Relaxed structures from a DFT study of randomly placed Si vacancies in Rh2Si (Pnma); 6.2 per 100 lattice sites, or 19% of the Si sites

They can include metastable forms, forms that only their symmetry keeps from distorting, and reference structures, such as a clean host or a free molecule. Many lattices were held, and may come from another functional. Learned potentials proposed many of the starting structures, and made any amorphous part.

A periodic cell (128 Rh and 52 Si atoms), relaxed in PBEsol with the lattice free:
180
Lattice="5.2532 -11.7562 0.0089 10.5006 7.8349 0.0327 0.0386 0.0069 14.6052" pbc="T T T"
Rh 4.36 0.967 0.541
Rh 9.658 4.918 0.546
Rh 4.339 -6.857 0.57
Rh 9.616 -6.845 0.587
Rh 4.43 -2.96 0.551
Rh 9.553 -2.945 0.577
Rh 15.001 -2.929 0.561
Rh 9.604 0.964 0.569
Si 1.538 -2.926 0.733
Si 6.703 -6.881 0.799
Si 6.802 -2.948 0.847
Si 11.927 -2.925 0.845
Si 6.755 0.977 0.804
Si 12.019 0.954 0.821
Si 6.729 4.917 0.8
Rh 2.753 -4.901 1.504
Rh 13.255 -4.87 1.527
Rh 8.004 2.968 1.533
Rh 7.978 -8.791 1.561
Rh 7.981 -4.906 1.563
Rh 2.767 -1.02 1.576
Rh 8.024 -1.013 1.633
Rh 13.26 -1.006 1.576
Rh 5.363 -8.73 2.182
Rh 5.412 -0.978 2.231
Rh 10.622 -1.043 2.205
Rh 5.381 2.921 2.213
Rh 10.65 2.937 2.199
Rh 10.645 6.834 2.224
Rh 5.327 -4.997 2.348
Rh 10.594 -4.805 2.332
Si 14.688 -2.926 2.928
Si 4.055 0.97 2.919
Si 9.458 -6.773 3.006
Si 4.178 -2.978 2.956
Si 9.521 0.962 3.002
Si 9.43 4.87 2.983
Rh 1.769 -2.997 3.148
Rh 1.697 0.995 3.068
Rh 7.055 -6.791 3.183
Rh 12.303 -2.999 3.226
Rh 7.093 0.968 3.196
Rh 12.277 1.014 3.214
Rh 7.022 4.947 3.178
Rh 7.076 -2.997 3.254
Rh 3.329 -4.977 4.125
Rh 8.757 -8.764 4.197
Rh 13.933 -4.905 4.198
Rh 8.619 -4.768 4.188
Rh 14.019 -0.924 4.2
Rh 8.79 2.905 4.226
Rh 8.852 -1.051 4.265
Rh 3.587 -0.998 4.277
Si 6.331 -8.771 4.378
Si 1.22 -0.987 4.417
Si 11.59 -1.021 4.412
Si 6.407 2.966 4.414
Si 6.454 -0.998 4.499
Rh 5.137 -6.737 5.017
Rh 5.129 -10.784 5.134
Rh 5.172 -3.038 5.13
Rh 10.38 -3.028 5.105
Rh 10.438 -6.733 5.181
Rh 10.428 0.938 5.223
Rh 5.124 1.01 5.156
Rh 10.426 4.901 5.173
Rh 2.52 0.999 5.75
Rh 7.768 -6.794 5.789
Rh 2.546 -2.967 5.753
Rh 12.981 -2.923 5.819
Rh 13.02 0.943 5.828
Rh 7.784 4.873 5.849
Rh 7.773 0.873 5.88
Rh 7.8 -2.821 5.951
Si 3.797 -4.911 6.477
Si 9.081 -4.829 6.527
Si 8.981 -8.792 6.582
Si 14.235 -4.888 6.586
Si 14.23 -1.018 6.604
Si 9.083 2.907 6.573
Rh 6.179 -4.864 6.725
Rh 11.455 2.928 6.748
Rh 6.148 -8.783 6.769
Rh 11.492 -4.839 6.778
Rh 11.329 -1.059 6.822
Rh 0.93 -0.984 6.786
Rh 5.879 -0.994 6.801
Rh 6.106 2.929 6.78
Rh 4.434 -6.862 7.773
Rh 9.636 -6.808 7.823
Rh 14.96 -2.951 7.836
Rh 4.29 -2.923 7.825
Rh 9.825 -2.867 7.765
Rh 9.665 0.929 7.821
Rh 4.29 0.967 7.849
Rh 9.733 4.884 7.837
Si 1.651 -2.926 8.02
Si 1.641 0.976 8.02
Si 6.789 -6.798 8.053
Si 6.641 -2.893 8.098
Si 6.68 0.925 8.053
Si 12.016 0.939 8.05
Si 6.76 4.902 8.055
Rh 7.998 -0.996 8.663
Rh 8.019 -8.765 8.825
Rh 2.789 -4.946 8.767
Rh 13.301 -4.906 8.828
Rh 8.032 -4.797 8.771
Rh 2.845 -0.981 8.825
Rh 13.24 -1.01 8.794
Rh 8.012 2.904 8.781
Rh 10.668 -4.864 9.408
Rh 5.375 -4.849 9.386
Rh 5.354 2.904 9.418
Rh 5.412 -8.833 9.489
Rh 5.361 -0.985 9.481
Rh 10.618 -0.951 9.485
Rh 10.659 2.909 9.47
Rh 10.711 6.873 9.525
Si 4.19 -6.866 10.193
Si 9.437 -6.84 10.231
Si 9.392 -2.92 10.16
Si 14.577 -2.948 10.183
Si 9.331 0.991 10.215
Si 9.386 4.921 10.202
Rh 1.881 -2.969 10.424
Rh 12.216 -2.926 10.424
Rh 6.959 0.886 10.439
Rh 1.938 0.992 10.443
Rh 6.987 4.89 10.444
Rh 7.026 -6.816 10.455
Rh 6.991 -2.839 10.458
Rh 12.311 0.97 10.463
Rh 3.584 -4.881 11.449
Rh 3.663 -1.011 11.393
Rh 8.684 -0.979 11.442
Rh 8.84 -8.837 11.489
Rh 8.735 -4.871 11.461
Rh 13.984 -4.886 11.507
Rh 14.005 -0.993 11.51
Rh 8.716 2.962 11.475
Si 6.29 -4.83 11.649
Si 6.454 -8.824 11.701
Si 11.619 -4.875 11.728
Si 1.275 -0.983 11.688
Si 11.624 -0.983 11.739
Si 6.288 2.874 11.656
Si 11.677 2.942 11.714
Rh 5.194 -10.789 12.389
Rh 5.168 0.907 12.443
Rh 10.376 0.995 12.445
Rh 10.43 4.931 12.433
Rh 5.173 -6.886 12.492
Rh 10.409 -6.822 12.483
Rh 5.171 -2.887 12.45
Rh 10.373 -2.933 12.481
Rh 7.794 -6.875 13.134
Rh 2.577 -2.912 13.085
Rh 7.741 -2.939 13.108
Rh 2.575 0.93 13.063
Rh 7.745 0.997 13.117
Rh 13.041 -2.921 13.205
Rh 13.028 0.99 13.153
Rh 7.779 4.927 13.17
Si 3.817 -4.879 13.839
Si 8.957 -8.848 13.936
Si 8.982 -4.891 13.883
Si 14.339 -4.865 13.897
Si 3.785 -0.978 13.901
Si 8.929 -0.978 13.873
Si 14.32 -0.977 13.924
Si 9.013 2.944 13.88
Rh 6.217 -8.894 14.111
Rh 6.172 -4.912 14.136
Rh 6.198 -0.98 14.129
Rh 11.342 -0.965 14.131
Rh 0.965 -0.928 14.105
Rh 11.396 2.948 14.123
Rh 6.115 2.951 14.107
Rh 11.357 -4.872 14.172

A periodic cell (128 Rh and 52 Si atoms), relaxed in PBEsol with the lattice free:
180
Lattice="-10.5167 -3.9174 -7.3449 -10.4689 3.921 7.2716 -0.0265 11.7681 -7.3139" pbc="T T T"
Rh -10.395 6.868 -12.476
Si -11.609 4.96 -11.717
Si -11.529 8.821 -11.667
Rh -13.933 8.818 -11.502
Rh -8.823 8.807 -11.441
Rh -7.025 6.773 -10.486
Si -9.359 2.97 -10.278
Rh -12.167 6.905 -10.34
Rh -15.883 8.835 -9.57
Rh -10.635 1.003 -9.499
Rh -10.624 4.885 -9.515
Rh -10.535 8.924 -9.48
Rh -5.444 8.844 -9.447
Rh -13.256 4.916 -8.851
Rh -8.006 8.658 -8.857
Rh -8.004 4.972 -8.848
Rh -13.18 8.871 -8.817
Si -17.32 10.774 -8.179
Si -11.995 2.938 -8.133
Si -6.815 2.952 -8.071
Rh -9.806 6.879 -8
Si -7.007 10.783 -8.048
Rh -9.555 -0.991 -7.896
Rh -9.61 2.947 -7.868
Rh -14.903 6.892 -7.896
Rh -14.944 10.792 -7.884
Rh -9.651 10.825 -7.892
Rh -4.528 6.908 -7.818
Rh -4.576 10.82 -7.807
Rh -16.645 4.906 -6.862
Rh -11.396 4.944 -6.873
Rh -11.381 8.837 -6.913
Rh -11.312 -2.951 -6.823
Rh -11.341 0.968 -6.827
Rh -6.151 4.921 -6.823
Rh -16.682 8.846 -6.842
Si -9.01 4.957 -6.666
Si -14.229 8.842 -6.652
Si -8.973 8.823 -6.659
Rh -6.288 8.852 -6.737
Si -8.966 0.964 -6.611
Si -14.226 4.938 -6.635
Si -3.787 4.939 -6.574
Si -19.381 8.829 -6.603
Si -14.355 0.94 -6.539
Si -3.928 8.882 -6.514
Rh -7.765 6.855 -5.971
Rh -12.998 -1.008 -5.874
Rh -13.02 2.922 -5.892
Rh -12.992 6.893 -5.915
Rh -2.53 6.915 -5.896
Rh -12.984 10.78 -5.919
Rh -2.501 10.788 -5.877
Rh -7.78 -1.016 -5.782
Rh -7.784 2.93 -5.83
Rh -18.247 6.873 -5.813
Rh -18.241 10.815 -5.785
Rh -7.848 10.884 -5.804
Rh -10.388 6.921 -5.28
Rh -10.376 -0.997 -5.176
Rh -15.668 2.905 -5.157
Rh -10.405 2.974 -5.209
Rh -15.635 6.851 -5.24
Rh -5.173 6.899 -5.197
Rh -10.391 10.745 -5.242
Rh -15.646 10.811 -5.225
Rh -5.195 10.803 -5.15
Rh -5.141 2.926 -5.144
Si -11.619 4.931 -4.463
Si -11.685 8.844 -4.497
Si -11.513 12.749 -4.459
Si -11.546 0.95 -4.404
Si -6.416 0.955 -4.384
Si -16.878 4.894 -4.435
Si -6.359 4.915 -4.416
Si -16.898 12.728 -4.416
Rh -8.629 8.834 -4.262
Rh -13.938 0.953 -4.205
Rh -8.8 0.951 -4.179
Rh -19.266 4.871 -4.229
Rh -13.985 4.89 -4.23
Rh -8.761 4.944 -4.246
Rh -3.498 4.907 -4.178
Rh -14.052 8.843 -4.234
Rh -19.183 8.915 -4.172
Rh -3.473 8.856 -4.182
Rh -13.973 12.757 -4.196
Rh -8.76 12.816 -4.229
Rh -17.593 2.865 -3.254
Rh -12.265 2.936 -3.182
Rh -7.052 2.955 -3.156
Rh -17.455 6.928 -3.209
Rh -12.287 6.878 -3.209
Rh -7.005 6.91 -3.223
Rh -1.811 6.863 -3.159
Rh -12.343 10.81 -3.21
Rh -6.947 10.787 -3.226
Rh -12.186 -0.978 -3.096
Rh -7.134 -1.013 -3.127
Rh -1.729 2.925 -3.132
Si -14.596 -1.003 -2.955
Si -14.667 2.885 -2.957
Si -9.43 2.947 -2.968
Si -14.711 6.893 -2.999
Si -9.397 6.906 -2.998
Si -4.201 6.901 -2.955
Si -14.782 10.787 -2.966
Si -9.314 10.803 -3.019
Si -4.102 -0.972 -2.862
Si -4.1 2.925 -2.884
Si -4.107 10.802 -2.945
Rh -15.908 0.931 -2.294
Rh -10.612 8.875 -2.286
Rh -10.616 0.978 -2.151
Rh -5.419 0.987 -2.168
Rh -15.871 4.878 -2.235
Rh -10.624 4.909 -2.206
Rh -5.384 4.899 -2.16
Rh -15.907 8.839 -2.178
Rh -5.377 8.838 -2.209
Rh -10.604 12.727 -2.213
Rh -7.97 12.738 -1.663
Rh -18.49 0.934 -1.642
Rh -18.481 4.906 -1.633
Rh -7.972 8.855 -1.582
Rh -13.232 0.954 -1.502
Rh -8.061 0.987 -1.522
Rh -13.248 4.875 -1.511
Rh -8.002 4.949 -1.548
Rh -13.268 8.851 -1.534
Rh -13.284 12.804 -1.458
Rh -2.787 0.963 -1.411
Rh -2.772 4.857 -1.441
Si -17.318 2.921 -0.857
Si -11.955 2.885 -0.783
Si -1.412 2.905 -0.782
Si -12.018 6.879 -0.803
Si -6.755 6.87 -0.801
Si -11.962 10.831 -0.846
Si -6.761 10.809 -0.781
Si -11.882 14.723 -0.844
Si -6.865 2.927 -0.73
Rh -14.926 2.919 -0.558
Rh -14.892 6.85 -0.564
Rh -9.63 6.896 -0.57
Rh -9.569 10.805 -0.566
Rh -9.515 14.671 -0.562
Rh -9.583 2.929 -0.534
Rh -4.481 2.917 -0.474
Rh -4.4 6.848 -0.517
Rh -11.27 0.872 0.42
Rh -16.626 0.979 0.437
Rh -16.639 4.873 0.465
Rh -11.341 4.899 0.484
Rh -11.337 8.858 0.451
Rh -11.261 12.759 0.469
Rh -6.27 1 0.58
Rh -6.19 4.898 0.553
Si -14.211 0.945 0.712
Si -19.424 0.962 0.681
Si -14.241 4.878 0.728
Si -8.948 4.917 0.734
Si -8.95 8.839 0.706
Si -3.92 0.97 0.852
Rh -12.963 2.902 1.429
Rh -12.974 6.885 1.435
Rh -7.778 2.967 1.535
Rh -7.749 6.854 1.502
Rh -10.319 2.903 2.074
Rh -10.338 6.866 2.121
Rh -10.364 10.811 2.14
Rh -15.615 2.932 2.176
Rh -5.182 2.924 2.237
Si -11.41 4.878 2.938
Si -11.546 8.804 2.888
Rh -13.9 4.896 3.109
Rh -8.723 4.887 3.171
Rh -7.094 2.908 4.044
Rh -12.195 2.93 4.121
Rh -10.526 4.879 5.143

A periodic cell (128 Rh and 52 Si atoms), relaxed in PBEsol with the lattice free:
180
Lattice="-10.4953 -7.8522 0.0422 -10.4902 7.8448 0.0377 0.0534 0.0041 -14.6215" pbc="T T T"
Rh -11.173 -2.935 -14.077
Rh -6.115 -2.943 -14.095
Rh -11.302 0.969 -14.063
Rh -6.069 0.982 -14.076
Rh -11.209 4.889 -14.112
Rh -11.246 -6.852 -14.048
Rh -16.592 -2.955 -14.036
Rh -16.491 0.986 -13.934
Si -8.922 0.985 -13.86
Si -14.235 -2.929 -13.783
Si -19.323 0.975 -13.768
Si -3.676 0.968 -13.848
Si -14.22 4.888 -13.782
Rh -12.908 -4.872 -13.071
Rh -12.964 -0.995 -13.071
Rh -7.721 -0.977 -13.059
Rh -2.395 -0.996 -13.124
Rh -12.961 2.936 -13.082
Rh -7.739 2.962 -13.056
Rh -7.679 -4.934 -12.982
Rh -18.197 -1.006 -13.007
Rh -10.247 6.859 -12.454
Rh -10.273 -4.91 -12.401
Rh -15.605 -1.018 -12.407
Rh -10.326 -0.956 -12.402
Rh -5.028 -0.981 -12.372
Rh -10.338 2.914 -12.429
Rh -5.062 2.941 -12.376
Rh -15.554 3.007 -12.42
Si -11.547 -2.929 -11.715
Si -6.383 -2.935 -11.722
Si -11.701 0.968 -11.695
Si -6.358 0.967 -11.699
Si -11.432 4.919 -11.664
Si -11.387 -6.891 -11.604
Si -16.914 -2.928 -11.634
Rh -8.733 -2.943 -11.451
Rh -14.065 0.988 -11.518
Rh -3.309 0.989 -11.472
Rh -8.787 4.942 -11.454
Rh -13.921 -2.955 -11.384
Rh -8.712 0.98 -11.431
Rh -13.818 4.928 -11.395
Rh -19.117 0.926 -11.342
Rh -6.889 -4.924 -10.397
Rh -12.282 -0.993 -10.39
Rh -6.98 -1.002 -10.389
Rh -1.532 -0.96 -10.362
Rh -17.495 -0.889 -10.396
Rh -12.234 2.924 -10.387
Rh -7.005 2.93 -10.401
Rh -12.11 -4.889 -10.334
Si -9.333 -1 -10.159
Si -14.711 -0.941 -10.192
Si -14.651 2.941 -10.176
Si -9.392 2.954 -10.188
Si -9.269 -4.891 -10.116
Si -3.887 -0.94 -10.132
Si -3.968 2.908 -10.144
Rh -5.298 -2.905 -9.481
Rh -5.301 0.948 -9.482
Rh -10.503 -6.814 -9.365
Rh -15.849 -2.97 -9.413
Rh -10.588 -2.923 -9.411
Rh -10.603 0.939 -9.424
Rh -15.879 1.043 -9.377
Rh -10.598 4.885 -9.351
Rh -13.254 0.981 -8.772
Rh -2.619 0.98 -8.811
Rh -7.996 4.933 -8.829
Rh -13.194 -2.968 -8.68
Rh -7.911 -3.047 -8.742
Rh -7.95 0.96 -8.739
Rh -18.44 1.091 -8.713
Rh -13.186 4.97 -8.686
Si -6.748 -1.053 -7.983
Si -11.945 -1.009 -8.006
Si -17.317 -0.948 -8.014
Si -6.728 2.95 -8.018
Si -12.051 2.996 -7.97
Rh -9.638 6.88 -7.874
Rh -9.557 -1.064 -7.77
Rh -14.918 -0.986 -7.79
Rh -4.33 -1.048 -7.784
Rh -9.615 2.947 -7.788
Rh -4.358 2.921 -7.804
Rh -9.707 -4.808 -7.74
Rh -14.85 3.042 -7.74
Rh -6.005 -3.055 -6.866
Rh -11.388 -6.871 -6.798
Rh -11.251 -3.011 -6.775
Rh -11.362 0.986 -6.766
Rh -6.029 0.951 -6.779
Rh -16.596 1.054 -6.756
Rh -16.673 -2.934 -6.686
Rh -11.387 4.976 -6.704
Si -3.581 0.956 -6.634
Si -14.278 -2.964 -6.492
Si -19.496 1.009 -6.535
Si -14.241 1 -6.532
Si -8.988 0.957 -6.531
Si -8.996 4.926 -6.518
Rh -7.763 -4.85 -5.917
Rh -2.455 -1.044 -5.856
Rh -12.965 -4.891 -5.795
Rh -12.991 -0.992 -5.807
Rh -7.721 -1.027 -5.797
Rh -18.234 -0.941 -5.779
Rh -7.72 2.909 -5.787
Rh -12.999 2.967 -5.76
Rh -5.066 -1.065 -5.185
Rh -5.13 2.958 -5.153
Rh -10.364 6.893 -5.209
Rh -10.372 -4.964 -5.139
Rh -15.64 -0.963 -5.129
Rh -10.363 -0.999 -5.148
Rh -15.588 2.962 -5.111
Rh -10.381 3.003 -5.143
Si -6.404 -2.956 -4.496
Si -11.631 -6.904 -4.379
Si -11.606 -2.965 -4.4
Si -11.585 0.999 -4.361
Si -6.349 0.955 -4.414
Si -16.824 0.984 -4.348
Rh -8.782 -2.968 -4.202
Rh -3.507 0.955 -4.197
Rh -13.855 4.892 -4.162
Rh -8.641 4.921 -4.157
Rh -13.996 -2.936 -4.109
Rh -19.2 0.977 -4.112
Rh -13.975 0.982 -4.11
Rh -8.75 0.98 -4.145
Rh -7.001 -4.904 -3.154
Rh -1.704 -1.016 -3.177
Rh -12.284 -4.932 -3.102
Rh -17.475 -1.011 -3.083
Rh -12.26 -0.989 -3.089
Rh -6.985 -1.006 -3.145
Rh -12.191 2.978 -3.101
Rh -6.965 2.986 -3.132
Si -9.414 6.848 -2.954
Si -9.369 -4.907 -2.869
Si -14.702 -1 -2.883
Si -9.376 -1.007 -2.888
Si -4.093 -1.011 -2.909
Si -14.568 2.955 -2.861
Si -9.403 2.973 -2.932
Si -4.218 2.963 -2.923
Rh -5.344 -2.968 -2.199
Rh -5.359 0.956 -2.164
Rh -10.587 4.912 -2.172
Rh -10.575 -6.863 -2.101
Rh -10.618 -2.969 -2.127
Rh -15.875 -2.926 -2.06
Rh -15.845 0.993 -2.067
Rh -10.6 0.964 -2.096
Rh -7.988 -2.955 -1.53
Rh -2.726 0.944 -1.479
Rh -7.974 0.99 -1.499
Rh -13.203 4.911 -1.455
Rh -7.995 4.906 -1.487
Rh -13.237 -2.961 -1.391
Rh -18.433 0.964 -1.419
Rh -13.244 0.997 -1.44
Si -11.947 -4.903 -0.694
Si -6.818 -4.911 -0.653
Si -12.042 -0.98 -0.661
Si -6.848 -1.001 -0.686
Si -1.447 -0.989 -0.746
Si -12.04 2.924 -0.663
Si -6.835 2.957 -0.68
Si -17.274 -0.989 -0.627
Rh -9.591 -1.026 -0.477
Rh -4.411 -1.006 -0.494
Rh -14.887 2.915 -0.456
Rh -4.397 2.919 -0.485
Rh -9.605 2.971 -0.493
Rh -9.561 6.831 -0.476
Rh -9.534 -4.869 -0.439
Rh -14.87 -0.916 -0.437
